Relaxed structures: Ia-3 Dy2O3(110) on R3m Sb2TeSe2(0001)

2 cells of Dy2O3(110) on 11 of Sb2TeSe2(0001), with [001] along [41-50]; the film is strained by +4.3% and −2.2% in the plane and −0.9% along its normal. The learned potential PET-MAD placed the film on the substrate, for up to three pairs of terminations. DFT then relaxed up to 6 Å on each side of the interface, with the rest of the substrate held and the rest of the film rigid, and the same atoms of each slab alone.

The interface (80 Dy, 120 O, 66 Sb, 66 Se and 33 Te atoms), relaxed in r2SCAN+rVV10:
365
Lattice="-2.0567 10.6871 0 -14.3972 -3.5624 0 0 0 60.48" pbc="T T F"
Se -14.392 -1.188 6.91
Se -10.279 -1.188 6.91
Se -6.165 -1.188 6.91
Se -12.335 2.375 6.91
Se -8.222 2.375 6.91
Se -4.108 2.375 6.91
Se -14.392 5.937 6.91
Se -10.279 5.937 6.91
Se -6.165 5.937 6.91
Se -2.052 5.937 6.91
Se -4.108 9.499 6.91
Sb -14.395 -3.563 8.405
Sb -12.338 0 8.405
Sb -8.225 0 8.405
Sb -4.111 0 8.405
Sb -14.395 3.562 8.405
Sb -10.281 3.562 8.405
Sb -6.168 3.562 8.405
Sb -2.054 3.562 8.405
Sb -12.338 7.124 8.405
Sb -8.225 7.124 8.405
Sb -4.111 7.124 8.405
Se -12.335 -2.373 10.236
Se -14.392 1.19 10.236
Se -10.278 1.19 10.236
Se -6.165 1.19 10.236
Se -2.051 1.19 10.236
Se -12.335 4.752 10.236
Se -8.221 4.752 10.236
Se -4.108 4.752 10.236
Se -10.278 8.315 10.236
Se -6.165 8.315 10.236
Se -2.051 8.315 10.236
Sb -14.397 -1.188 12.085
Sb -10.284 -1.187 12.085
Sb -6.17 -1.187 12.085
Sb -12.34 2.375 12.085
Sb -8.227 2.375 12.085
Sb -4.113 2.375 12.085
Sb -14.397 5.937 12.085
Sb -10.284 5.937 12.085
Sb -6.17 5.937 12.085
Sb -2.057 5.937 12.085
Sb -4.113 9.5 12.085
Te -12.34 0 13.854
Te -8.227 0 13.854
Te -4.114 0 13.854
Te 0 0 13.854
Te -14.397 3.562 13.854
Te -10.284 3.562 13.854
Te -6.17 3.562 13.854
Te -2.057 3.562 13.854
Te -12.34 7.125 13.854
Te -8.227 7.125 13.854
Te -4.114 7.125 13.854
Se -12.34 -2.375 16.843
Se -14.397 1.188 16.843
Se -10.284 1.188 16.843
Se -6.17 1.188 16.843
Se -2.057 1.188 16.843
Se -12.34 4.75 16.843
Se -8.227 4.75 16.843
Se -4.114 4.75 16.843
Se -10.284 8.312 16.843
Se -6.17 8.312 16.843
Se -2.057 8.312 16.843
Sb -14.397 -1.188 18.349
Sb -10.284 -1.187 18.349
Sb -6.17 -1.187 18.349
Sb -12.34 2.375 18.349
Sb -8.227 2.375 18.349
Sb -4.113 2.375 18.349
Sb -14.397 5.937 18.349
Sb -10.284 5.937 18.349
Sb -6.17 5.937 18.349
Sb -2.057 5.937 18.349
Sb -4.113 9.5 18.349
Se -12.34 0 20.156
Se -8.227 0 20.156
Se -4.114 0 20.156
Se 0 0 20.156
Se -14.397 3.562 20.156
Se -10.284 3.562 20.156
Se -6.17 3.562 20.156
Se -2.057 3.562 20.156
Se -12.34 7.125 20.156
Se -8.227 7.125 20.156
Se -4.114 7.125 20.156
Sb -12.34 -2.375 22.004
Sb -14.397 1.188 22.004
Sb -10.284 1.188 22.004
Sb -6.17 1.188 22.004
Sb -2.057 1.188 22.004
Sb -12.34 4.75 22.004
Sb -8.227 4.75 22.004
Sb -4.114 4.75 22.004
Sb -10.284 8.312 22.004
Sb -6.17 8.312 22.004
Sb -2.057 8.312 22.004
Te -14.397 -1.188 23.773
Te -10.284 -1.187 23.773
Te -6.17 -1.187 23.773
Te -12.34 2.375 23.773
Te -8.227 2.375 23.773
Te -4.113 2.375 23.773
Te -14.397 5.937 23.773
Te -10.284 5.937 23.773
Te -6.17 5.937 23.773
Te -2.057 5.937 23.773
Te -4.113 9.5 23.773
Se -12.34 0 26.762
Se -8.227 0 26.762
Se -4.114 0 26.762
Se 0 0 26.762
Se -14.397 3.562 26.762
Se -10.284 3.562 26.762
Se -6.17 3.562 26.762
Se -2.057 3.562 26.762
Se -12.34 7.125 26.762
Se -8.227 7.125 26.762
Se -4.114 7.125 26.762
Sb -12.34 -2.375 28.268
Sb -14.397 1.188 28.268
Sb -10.284 1.188 28.268
Sb -6.17 1.188 28.268
Sb -2.057 1.188 28.268
Sb -12.34 4.75 28.268
Sb -8.227 4.75 28.268
Sb -4.114 4.75 28.268
Sb -10.284 8.312 28.268
Sb -6.17 8.312 28.268
Sb -2.057 8.312 28.268
Se -14.388 -1.202 30.119
Se -6.177 -1.159 30.141
Se -12.353 2.394 30.071
Se -8.241 2.367 30.11
Se -4.088 2.361 30.1
Se -14.361 5.934 30.076
Se -10.251 5.933 30.105
Se -2.085 5.929 30.093
Se -6.181 5.97 30.08
Se -4.149 9.492 30.112
Se -10.271 -1.172 30.157
Sb -1.974 3.549 31.826
Sb -12.367 7.08 31.811
Sb -0.139 -0.027 31.854
Sb -12.25 0.07 31.922
Sb -6.157 3.42 31.92
Sb -8.186 7.133 31.864
Sb -10.332 3.539 31.977
Sb -4.073 7.16 32.02
Sb -8.193 0.041 32.073
Sb -4.216 -0.002 32.066
Sb -14.406 3.601 32.106
Te -12.373 -2.382 33.498
Te -8.206 4.747 33.599
Te -4.074 4.692 33.636
Te -2.044 1.217 33.694
Te -10.295 8.261 33.69
Te -14.395 1.176 33.755
Te -10.291 1.204 33.833
Te -12.353 4.784 33.786
Te -6.177 8.287 33.792
Te -2.066 8.351 33.829
Te -6.174 1.234 33.943
O -6.09 0.049 36.411
O -2.849 1.534 36.495
O -7.033 3.095 36.518
O -14.305 3.617 36.503
Dy -5.557 4.783 36.527
O -11.024 5.088 36.49
Dy -11.742 -2.331 36.567
O -15.287 6.686 36.568
Dy -0.723 0.713 36.745
Dy -7.925 -1.095 36.766
O -10.081 -0.857 36.792
Dy -8.944 4.264 36.752
Dy -1.742 6.052 36.751
O -3.914 6.262 36.818
O -13.465 -1.212 36.866
Dy -3.959 -0.352 36.927
O -10.076 2.42 36.949
Dy -12.191 3.216 36.942
O -7.276 5.896 36.877
O -3.92 9.564 36.949
Dy -6.404 1.755 38.114
O -1.558 4.38 38.078
Dy -14.627 5.303 38.107
O -9.776 7.938 38.09
O -12.406 1.414 38.341
O -4.952 3.67 38.26
O -13.163 7.219 38.275
O -6.244 8.547 38.335
Dy -10.245 0.79 38.369
Dy -2.996 2.594 38.441
Dy -11.211 6.147 38.446
Dy -4.079 7.915 38.358
O -8.004 0.161 38.536
O -1.849 7.287 38.536
Dy -13.997 -0.145 38.703
O -4.426 0.789 38.744
O -1.06 1.524 38.743
Dy -7.816 6.969 38.705
O -12.621 4.354 38.759
O -9.274 5.085 38.752
Dy -8.159 -1.516 40.108
O -10.268 2.322 40.132
O -6.889 2.71 40.115
Dy -1.995 5.615 40.1
O -15.115 6.271 40.123
O -4.102 9.45 40.132
O -10.287 -0.685 40.248
Dy -11.437 -2.686 40.348
Dy -4.254 -0.909 40.307
Dy -12.48 2.653 40.31
Dy -5.267 4.445 40.344
O -4.122 6.443 40.25
O -13.246 -1.43 40.395
O -7.076 5.693 40.403
O -14.326 1.318 40.477
O -3.09 3.673 40.493
O -11.31 7.235 40.499
O -8.151 8.439 40.478
Dy -0.487 0.373 40.555
Dy -8.714 3.938 40.561
O -4.578 0.706 41.83
O -12.805 4.268 41.83
O -7.913 -0.211 41.899
Dy -9.96 0.852 41.903
O -1.743 6.913 41.899
Dy -3.79 7.977 41.903
O -1.131 1.898 42.091
O -9.357 5.46 42.091
Dy -13.803 -0.114 42.156
O -12.074 1.437 42.222
Dy -6.603 1.667 42.156
Dy -14.83 5.229 42.156
Dy -7.633 7.011 42.156
O -5.903 8.562 42.222
Dy -3.246 2.481 42.409
O -5.293 3.546 42.412
Dy -11.473 6.044 42.409
O -13.52 7.108 42.412
O -8.625 2.629 42.482
O -2.455 9.754 42.482
O -13.285 -1.528 43.843
Dy -4.486 -0.623 43.768
O -10.097 -0.31 43.83
Dy -12.713 2.939 43.768
O -7.115 5.597 43.843
O -3.927 6.815 43.83
O -14.348 1.21 43.926
O -8.178 8.335 43.926
Dy -7.943 -1.104 43.994
Dy -0.712 0.679 44.02
Dy -8.939 4.241 44.02
Dy -1.772 6.021 43.994
O -2.919 4.019 44.079
O -11.146 7.581 44.079
Dy -11.234 -2.261 44.246
O -6.318 0.601 44.162
O -2.945 1.002 44.199
O -14.545 4.164 44.162
O -11.172 4.564 44.199
Dy -5.064 4.864 44.246
O -8.776 2.573 45.54
O -2.606 9.697 45.54
Dy -13.588 -0.044 45.626
O -12.148 1.865 45.64
Dy -7.418 7.081 45.626
O -5.978 8.99 45.64
O -5.198 3.153 45.744
O -13.425 6.715 45.744
Dy -10.205 0.777 45.86
Dy -3.003 2.556 45.861
Dy -11.23 6.118 45.861
Dy -4.035 7.902 45.86
O -0.807 1.96 45.979
O -9.034 5.523 45.979
O -8.26 -0.312 46.083
Dy -6.821 1.596 46.095
Dy -15.048 5.158 46.095
O -2.09 6.813 46.083
O -11.63 -1.02 46.181
O -5.46 6.104 46.181
Dy -0.945 0.25 47.476
Dy -9.172 3.813 47.476
O -3.061 4.111 47.523
O -11.288 7.674 47.523
O -14.087 0.953 47.561
O -3.089 1.097 47.644
O -11.316 4.659 47.644
O -7.917 8.077 47.561
Dy -11.468 -2.69 47.701
Dy -4.236 -0.904 47.728
Dy -12.463 2.658 47.728
Dy -5.298 4.435 47.701
O -6.059 0.345 47.796
O -14.286 3.907 47.796
O -10.308 1.863 47.892
O -7.12 3.081 47.879
O -15.347 6.643 47.879
O -4.138 8.987 47.892
Dy -7.692 -1.385 47.954
Dy -1.521 5.739 47.954
O -11.746 -1.068 49.229
O -5.575 6.057 49.229
O -0.707 1.573 49.296
Dy -2.747 2.633 49.314
O -8.934 5.135 49.296
Dy -10.974 6.195 49.314
Dy -13.8 -0.11 49.544
O -8.328 0.117 49.53
Dy -7.63 7.014 49.544
O -2.158 7.242 49.53
Dy -6.597 1.653 49.56
O -4.866 3.201 49.614
Dy -14.824 5.215 49.56
O -13.093 6.763 49.614
Dy -10.456 0.693 49.792
O -12.491 1.759 49.846
Dy -4.286 7.817 49.792
O -6.321 8.884 49.846
O -1.425 4.434 49.905
O -9.652 7.996 49.905
Dy -11.667 -2.463 51.203
O -2.885 1.425 51.221
Dy -5.497 4.662 51.203
O -11.112 4.988 51.221
O -6.077 0.257 51.301
O -7.143 2.985 51.289
O -14.304 3.82 51.301
O -15.37 6.547 51.289
Dy -0.733 0.654 51.427
Dy -8.96 4.216 51.427
O -13.506 -1.193 51.519
Dy -7.903 -1.089 51.547
O -7.336 5.932 51.519
Dy -1.733 6.036 51.547
O -10.151 -0.767 51.645
O -10.15 2.209 51.562
O -3.98 6.358 51.645
O -3.98 9.334 51.562
Dy -4.076 -0.55 51.835
Dy -12.303 3.012 51.835
O -1.53 4.299 52.902
O -9.757 7.861 52.902
Dy -6.31 1.717 52.984
O -4.926 3.563 52.977
Dy -14.537 5.279 52.984
O -13.153 7.126 52.977
Dy -10.205 0.75 53.137
Dy -3.02 2.473 53.146
Dy -11.247 6.036 53.146
Dy -4.035 7.875 53.137
O -12.375 1.179 53.228
O -6.205 8.303 53.228
Dy -14.117 -0.225 53.316
O -8.099 0.494 53.338
Dy -7.946 6.9 53.316
O -1.929 7.618 53.338
O -0.967 1.538 53.449
O -9.194 5.101 53.449
O -4.408 0.832 53.523
O -12.635 4.395 53.523

The strained slab of Ia-3 Dy2O3(110) alone (80 Dy and 120 O atoms), relaxed in r2SCAN+rVV10:
200
Lattice="-2.0567 10.6871 0 -14.3972 -3.5624 0 0 0 30.24" pbc="T T F"
O -6.065 0.055 6.624
O -2.789 1.554 6.614
O -14.292 3.617 6.624
O -11.016 5.117 6.614
Dy -11.734 -2.333 6.664
O -7.031 3.151 6.651
Dy -5.564 4.792 6.664
O -15.258 6.713 6.651
Dy -7.885 -1.046 6.92
O -10.057 -0.861 6.864
Dy -0.723 0.726 6.877
Dy -8.95 4.288 6.877
Dy -1.715 6.079 6.92
O -3.886 6.264 6.864
O -13.443 -1.197 6.976
O -7.273 5.928 6.976
Dy -3.949 -0.296 7.064
O -10.073 2.456 7.103
Dy -12.176 3.266 7.064
O -3.903 9.581 7.103
Dy -6.397 1.766 8.208
O -1.535 4.394 8.218
Dy -14.624 5.329 8.208
O -9.762 7.956 8.218
O -4.937 3.702 8.383
O -13.164 7.265 8.383
Dy -10.252 0.799 8.471
O -12.405 1.436 8.461
Dy -4.082 7.924 8.471
O -6.235 8.561 8.461
Dy -2.976 2.607 8.558
Dy -11.203 6.169 8.558
O -8.015 0.179 8.67
O -1.845 7.303 8.67
Dy -13.976 -0.137 8.829
Dy -7.806 6.988 8.829
O -4.395 0.825 8.885
O -1.039 1.536 8.871
O -12.622 4.387 8.885
O -9.266 5.098 8.871
Dy -8.157 -1.506 10.237
O -6.879 2.719 10.239
Dy -1.986 5.619 10.237
O -15.105 6.281 10.239
O -10.262 2.325 10.254
O -4.092 9.45 10.254
Dy -4.244 -0.897 10.43
O -10.284 -0.676 10.373
Dy -12.471 2.665 10.43
O -4.114 6.448 10.373
Dy -11.431 -2.675 10.471
O -13.238 -1.421 10.525
Dy -5.261 4.45 10.471
O -7.068 5.703 10.525
O -14.314 1.324 10.604
O -3.079 3.683 10.623
O -11.306 7.246 10.623
O -8.143 8.449 10.604
Dy -0.479 0.379 10.679
Dy -8.706 3.941 10.679
O -7.905 -0.203 12.024
O -4.571 0.714 11.955
Dy -9.953 0.861 12.028
O -12.798 4.276 11.955
O -1.735 6.922 12.024
Dy -3.783 7.986 12.028
O -1.123 1.906 12.217
O -9.35 5.468 12.217
Dy -13.796 -0.106 12.281
O -12.066 1.445 12.348
Dy -6.595 1.675 12.281
Dy -14.822 5.238 12.281
Dy -7.625 7.019 12.281
O -5.896 8.57 12.348
Dy -3.239 2.49 12.534
O -5.285 3.554 12.537
Dy -11.466 6.052 12.534
O -13.512 7.117 12.537
O -8.618 2.637 12.608
O -2.447 9.762 12.608
Dy -4.478 -0.615 13.893
Dy -12.705 2.947 13.893
O -13.278 -1.52 13.969
O -10.09 -0.301 13.955
O -7.108 5.605 13.969
O -3.919 6.823 13.955
Dy -7.935 -1.095 14.12
Dy -0.704 0.687 14.145
O -14.341 1.218 14.051
Dy -8.931 4.249 14.145
Dy -1.765 6.03 14.12
O -8.171 8.343 14.051
O -2.911 4.027 14.205
O -11.138 7.589 14.205
O -6.311 0.61 14.287
O -2.937 1.01 14.325
O -14.538 4.172 14.287
O -11.164 4.573 14.325
Dy -11.226 -2.252 14.372
Dy -5.056 4.872 14.372
O -8.769 2.581 15.666
O -2.599 9.706 15.666
Dy -13.58 -0.035 15.752
O -12.141 1.873 15.766
Dy -7.41 7.09 15.752
O -5.971 8.998 15.766
O -5.191 3.162 15.869
O -13.418 6.724 15.869
Dy -10.198 0.785 15.986
Dy -2.995 2.564 15.986
Dy -11.222 6.127 15.986
Dy -4.027 7.91 15.986
O -0.799 1.968 16.104
O -9.026 5.531 16.104
O -8.253 -0.303 16.208
Dy -6.813 1.604 16.22
Dy -15.04 5.167 16.22
O -2.083 6.821 16.208
O -11.623 -1.012 16.306
O -5.453 6.113 16.306
Dy -0.937 0.259 17.602
Dy -9.164 3.821 17.602
O -3.054 4.12 17.649
O -11.281 7.682 17.649
O -14.079 0.961 17.686
O -7.909 8.086 17.686
Dy -11.46 -2.681 17.827
O -3.082 1.105 17.769
Dy -5.29 4.443 17.827
O -11.308 4.667 17.769
Dy -4.229 -0.896 17.854
O -6.052 0.353 17.921
Dy -12.455 2.666 17.854
O -14.279 3.916 17.921
O -10.301 1.871 18.018
O -7.113 3.089 18.004
O -15.34 6.651 18.004
O -4.131 8.996 18.018
Dy -7.684 -1.377 18.079
Dy -1.514 5.748 18.079
O -11.738 -1.06 19.354
O -0.7 1.581 19.422
Dy -2.739 2.641 19.439
O -8.927 5.143 19.422
O -5.568 6.065 19.354
Dy -10.966 6.204 19.439
Dy -13.793 -0.102 19.669
O -8.32 0.125 19.656
Dy -6.589 1.661 19.685
O -4.859 3.209 19.739
Dy -14.816 5.224 19.685
O -13.085 6.772 19.739
Dy -7.623 7.023 19.669
O -2.15 7.25 19.656
Dy -10.448 0.701 19.918
Dy -4.278 7.826 19.918
O -12.484 1.767 19.971
O -1.418 4.442 20.031
O -9.645 8.004 20.031
O -6.313 8.892 19.971
Dy -11.659 -2.455 21.329
O -2.878 1.434 21.346
Dy -5.489 4.67 21.329
O -11.105 4.996 21.346
O -6.07 0.266 21.427
O -7.136 2.993 21.415
O -14.297 3.828 21.427
O -15.363 6.555 21.415
O -13.499 -1.185 21.645
Dy -0.725 0.662 21.553
Dy -8.952 4.224 21.553
O -7.328 5.94 21.645
Dy -7.896 -1.08 21.672
O -10.143 2.217 21.688
Dy -1.726 6.044 21.672
O -3.973 9.342 21.688
O -10.143 -0.759 21.77
O -3.973 6.366 21.77
Dy -4.069 -0.542 21.96
Dy -12.296 3.021 21.96
O -1.523 4.307 23.028
O -9.75 7.869 23.028
Dy -6.303 1.725 23.11
O -4.918 3.572 23.102
Dy -14.53 5.288 23.11
O -13.145 7.134 23.102
Dy -10.197 0.759 23.262
Dy -3.013 2.482 23.272
Dy -11.24 6.044 23.272
Dy -4.027 7.883 23.262
Dy -14.109 -0.217 23.441
O -12.368 1.187 23.353
Dy -7.939 6.908 23.441
O -6.198 8.312 23.353
O -8.092 0.502 23.463
O -1.921 7.627 23.463
O -4.401 0.841 23.649
O -0.959 1.546 23.575
O -12.628 4.403 23.649
O -9.186 5.109 23.575

The interface (80 Dy, 120 O, 66 Sb, 66 Se and 33 Te atoms), relaxed in r2SCAN+rVV10:
365
Lattice="-2.0567 10.6871 0 -14.3972 -3.5624 0 0 0 60.48" pbc="T T F"
Se -14.392 -1.188 6.966
Se -10.279 -1.188 6.966
Se -6.165 -1.188 6.966
Se -12.335 2.375 6.966
Se -8.222 2.375 6.966
Se -4.108 2.375 6.966
Se -14.392 5.937 6.966
Se -10.279 5.937 6.966
Se -6.165 5.937 6.966
Se -2.052 5.937 6.966
Se -4.108 9.499 6.966
Sb -14.395 -3.563 8.461
Sb -12.338 0 8.461
Sb -8.225 0 8.461
Sb -4.111 0 8.461
Sb -14.395 3.562 8.461
Sb -10.281 3.562 8.461
Sb -6.168 3.562 8.461
Sb -2.054 3.562 8.461
Sb -12.338 7.124 8.461
Sb -8.225 7.124 8.461
Sb -4.111 7.124 8.461
Se -12.335 -2.373 10.292
Se -14.392 1.19 10.292
Se -10.278 1.19 10.292
Se -6.165 1.19 10.292
Se -2.051 1.19 10.292
Se -12.335 4.752 10.292
Se -8.221 4.752 10.292
Se -4.108 4.752 10.292
Se -10.278 8.315 10.292
Se -6.165 8.315 10.292
Se -2.051 8.315 10.292
Sb -14.397 -1.188 12.141
Sb -10.284 -1.187 12.141
Sb -6.17 -1.187 12.141
Sb -12.34 2.375 12.141
Sb -8.227 2.375 12.141
Sb -4.113 2.375 12.141
Sb -14.397 5.937 12.141
Sb -10.284 5.937 12.141
Sb -6.17 5.937 12.141
Sb -2.057 5.937 12.141
Sb -4.113 9.5 12.141
Te -12.34 0 13.91
Te -8.227 0 13.91
Te -4.114 0 13.91
Te 0 0 13.91
Te -14.397 3.562 13.91
Te -10.284 3.562 13.91
Te -6.17 3.562 13.91
Te -2.057 3.562 13.91
Te -12.34 7.125 13.91
Te -8.227 7.125 13.91
Te -4.114 7.125 13.91
Se -12.34 -2.375 16.898
Se -14.397 1.188 16.898
Se -10.284 1.188 16.898
Se -6.17 1.188 16.898
Se -2.057 1.188 16.898
Se -12.34 4.75 16.898
Se -8.227 4.75 16.898
Se -4.114 4.75 16.898
Se -10.284 8.312 16.898
Se -6.17 8.312 16.898
Se -2.057 8.312 16.898
Sb -14.397 -1.188 18.405
Sb -10.284 -1.187 18.405
Sb -6.17 -1.187 18.405
Sb -12.34 2.375 18.405
Sb -8.227 2.375 18.405
Sb -4.113 2.375 18.405
Sb -14.397 5.937 18.405
Sb -10.284 5.937 18.405
Sb -6.17 5.937 18.405
Sb -2.057 5.937 18.405
Sb -4.113 9.5 18.405
Se -12.34 0 20.212
Se -8.227 0 20.212
Se -4.114 0 20.212
Se 0 0 20.212
Se -14.397 3.562 20.212
Se -10.284 3.562 20.212
Se -6.17 3.562 20.212
Se -2.057 3.562 20.212
Se -12.34 7.125 20.212
Se -8.227 7.125 20.212
Se -4.114 7.125 20.212
Sb -12.34 -2.375 22.059
Sb -14.397 1.188 22.059
Sb -10.284 1.188 22.059
Sb -6.17 1.188 22.059
Sb -2.057 1.188 22.059
Sb -12.34 4.75 22.059
Sb -8.227 4.75 22.059
Sb -4.114 4.75 22.059
Sb -10.284 8.312 22.059
Sb -6.17 8.312 22.059
Sb -2.057 8.312 22.059
Te -14.397 -1.188 23.829
Te -10.284 -1.187 23.829
Te -6.17 -1.187 23.829
Te -12.34 2.375 23.829
Te -8.227 2.375 23.829
Te -4.113 2.375 23.829
Te -14.397 5.937 23.829
Te -10.284 5.937 23.829
Te -6.17 5.937 23.829
Te -2.057 5.937 23.829
Te -4.113 9.5 23.829
Se -12.34 0 26.817
Se -8.227 0 26.817
Se -4.114 0 26.817
Se 0 0 26.817
Se -14.397 3.562 26.817
Se -10.284 3.562 26.817
Se -6.17 3.562 26.817
Se -2.057 3.562 26.817
Se -12.34 7.125 26.817
Se -8.227 7.125 26.817
Se -4.114 7.125 26.817
Sb -12.34 -2.375 28.324
Sb -14.397 1.188 28.324
Sb -10.284 1.188 28.324
Sb -6.17 1.188 28.324
Sb -2.057 1.188 28.324
Sb -12.34 4.75 28.324
Sb -8.227 4.75 28.324
Sb -4.114 4.75 28.324
Sb -10.284 8.312 28.324
Sb -6.17 8.312 28.324
Sb -2.057 8.312 28.324
Se -8.222 2.381 30.1
Se -4.13 2.392 30.118
Se -2.048 5.94 30.148
Se -14.392 -1.193 30.165
Se -10.329 -1.23 30.163
Se -6.16 -1.194 30.165
Se -12.346 2.366 30.181
Se -6.147 5.949 30.175
Se -14.386 5.959 30.179
Se -10.271 5.956 30.185
Se -4.117 9.512 30.196
Sb -12.335 -0.012 31.881
Sb -8.12 0.003 31.926
Sb -8.281 7.146 31.938
Sb -4.149 7.151 31.855
Sb -14.367 3.592 32.029
Sb -6.242 3.553 32.02
Sb -12.396 7.088 31.989
Sb -3.938 0.067 32.06
Sb -2.095 3.529 32.075
Sb -10.31 3.608 32.108
Sb -0.078 0.06 32.155
Te -10.258 1.148 33.703
Te -14.404 1.194 33.72
Te -4.173 4.78 33.719
Te -6.139 8.339 33.698
Te -10.266 8.36 33.729
Te -12.324 -2.336 33.802
Te -6.186 1.156 33.781
Te -8.254 4.798 33.828
Te -2.083 8.287 33.785
Te -12.339 4.713 33.895
Te -2.033 1.304 34.059
O -2.038 2.684 36.326
O -10.28 6.264 36.39
O -5.343 1.75 36.52
O -13.624 5.31 36.467
Dy -7.309 2.797 36.56
Dy -15.554 6.367 36.562
O -1.264 -0.301 36.66
O -12.973 0.582 36.694
O -9.453 3.228 36.729
O -6.83 7.716 36.706
Dy -11.214 1.84 36.809
Dy -4.019 3.582 36.84
Dy -12.246 7.136 36.813
Dy -5.052 8.956 36.808
Dy -15.121 0.812 36.99
Dy -8.982 7.925 36.996
O -12.308 -2.663 37.116
O -8.947 -1.749 37.11
O -6.125 4.467 37.075
O -2.746 5.363 37.108
Dy -10.096 4.851 38.131
Dy -1.861 1.282 38.15
O -10.685 0.474 38.33
O -4.515 7.583 38.319
Dy -12.528 -0.898 38.42
O -3.502 -0.417 38.403
O -7.496 1.644 38.367
O -11.746 3.165 38.4
O -15.748 5.215 38.362
Dy -6.371 6.22 38.416
Dy -5.359 0.819 38.524
Dy -13.597 4.394 38.502
O -6.517 -1.145 38.631
O -14.739 2.417 38.625
O -14.77 -0.6 38.656
O -3.68 2.504 38.705
O -11.953 6.076 38.681
O -8.599 6.525 38.671
Dy -8.64 -0.343 38.76
Dy -2.469 6.774 38.757
O -6.181 4.553 40.039
O -12.355 -2.571 40.051
O -1.336 0.269 40.119
O -9.567 3.834 40.124
Dy -10.979 1.925 40.161
Dy -4.808 9.035 40.166
O -8.776 -2.018 40.279
O -2.605 5.108 40.279
Dy -14.802 0.952 40.381
Dy -7.613 2.764 40.376
Dy -15.834 6.325 40.381
Dy -8.633 8.075 40.381
O -12.611 0.354 40.455
O -6.437 7.475 40.453
O -5.668 1.663 40.595
Dy -4.235 3.565 40.611
O -13.899 5.217 40.588
Dy -12.463 7.128 40.605
O -9.058 0.95 40.694
O -2.887 8.071 40.694
Dy -12.751 -1.346 41.977
O -6.64 -1.047 42.025
O -14.867 2.515 42.025
Dy -6.58 5.779 41.977
O -3.269 -0.643 42.062
O -14.895 -0.5 42.145
O -11.495 2.919 42.062
O -8.725 6.625 42.145
Dy -8.876 -0.723 42.203
Dy -1.644 1.062 42.23
Dy -9.871 4.624 42.23
Dy -2.706 6.401 42.203
O -3.468 2.311 42.297
O -11.695 5.874 42.297
O -13.887 -3.296 42.393
O -10.699 -2.078 42.38
O -7.717 3.829 42.393
O -4.529 5.047 42.38
Dy -5.1 0.581 42.455
Dy -13.327 4.143 42.455
O -9.185 0.891 43.741
O -3.015 8.015 43.741
O -12.52 -0.026 43.811
Dy -14.568 1.037 43.814
O -6.35 7.098 43.811
Dy -8.397 8.162 43.814
O -5.738 2.082 44.003
O -13.965 5.645 44.003
O -8.454 -1.94 44.134
Dy -11.21 1.852 44.068
Dy -4.013 3.634 44.068
O -2.284 5.184 44.134
Dy -12.24 7.196 44.068
Dy -5.04 8.977 44.068
O -1.673 0.169 44.324
Dy -7.853 2.667 44.32
O -9.9 3.731 44.324
Dy -16.08 6.229 44.32
O -5.005 -0.748 44.394
O -13.232 2.814 44.394
Dy -9.093 -0.438 45.679
O -14.704 -0.125 45.742
Dy -2.923 6.686 45.679
O -8.534 7 45.742
O -10.728 -2.168 45.838
O -3.495 2.219 45.755
O -4.558 4.957 45.838
O -11.722 5.782 45.755
Dy -12.55 -0.919 45.906
Dy -5.319 0.864 45.931
Dy -13.546 4.426 45.931
Dy -6.38 6.206 45.906
O -13.696 -2.921 45.991
O -7.526 4.204 45.991
O -10.925 0.786 46.074
O -7.552 1.187 46.111
O -15.779 4.749 46.111
O -4.755 7.911 46.074
Dy -1.444 1.487 46.158
Dy -9.671 5.049 46.158
O -5.157 -0.805 47.452
O -13.383 2.758 47.452
Dy -3.798 3.704 47.538
Dy -12.025 7.266 47.538
O -8.528 -1.512 47.552
O -2.358 5.612 47.552
O -1.578 -0.224 47.656
O -9.805 3.338 47.656
Dy -14.812 0.962 47.772
Dy -7.61 2.741 47.773
Dy -15.837 6.303 47.773
Dy -8.642 8.087 47.772
O -5.414 2.145 47.891
O -13.641 5.708 47.891
O -12.868 -0.127 47.994
Dy -11.428 1.781 48.007
O -6.697 6.998 47.994
Dy -5.258 8.906 48.007
O -1.84 2.727 48.092
O -10.067 6.289 48.092
O -13.839 -2.806 49.42
Dy -5.554 0.412 49.386
Dy -13.781 3.974 49.386
O -7.669 4.318 49.42
O -10.492 -2.405 49.466
O -7.711 1.276 49.537
O -4.322 4.719 49.466
O -15.938 4.838 49.537
Dy -8.845 -0.719 49.625
Dy -1.699 1.054 49.609
Dy -9.926 4.616 49.609
Dy -2.675 6.406 49.625
O -10.671 0.526 49.724
O -4.501 7.651 49.724
O -6.694 -1.551 49.827
Dy -12.293 -1.171 49.838
O -3.501 -0.319 49.8
O -14.921 2.011 49.827
O -11.728 3.243 49.8
Dy -6.123 5.953 49.838
O -5.338 1.798 51.146
O -13.565 5.36 51.146
O -2.031 2.677 51.172
Dy -7.398 2.843 51.211
O -10.258 6.24 51.172
Dy -15.625 6.405 51.211
O -1.247 -0.112 51.528
O -12.915 0.324 51.455
O -9.474 3.451 51.528
Dy -4.032 3.654 51.518
Dy -12.259 7.216 51.518
O -6.745 7.449 51.455
Dy -11.169 1.902 51.621
Dy -4.999 9.026 51.621
O -8.883 -1.582 51.747
O -2.713 5.542 51.747
O -12.23 -2.501 51.859
Dy -15.036 0.912 51.856
O -6.06 4.624 51.859
Dy -8.866 8.037 51.856
Dy -1.989 1.449 53.022
O -7.54 1.622 53.046
Dy -10.216 5.012 53.022
O -15.767 5.184 53.046
O -3.522 -0.206 53.088
O -11.749 3.356 53.088
Dy -12.542 -0.871 53.203
Dy -5.33 0.911 53.163
Dy -13.557 4.474 53.163
Dy -6.372 6.253 53.203
O -6.568 -1.018 53.297
O -10.708 0.322 53.278
O -14.795 2.544 53.297
O -4.538 7.447 53.278
Dy -8.576 -0.171 53.38
O -3.842 2.581 53.437
O -12.069 6.144 53.437
Dy -2.406 6.954 53.38
O -14.659 -0.788 53.467
O -8.489 6.337 53.467
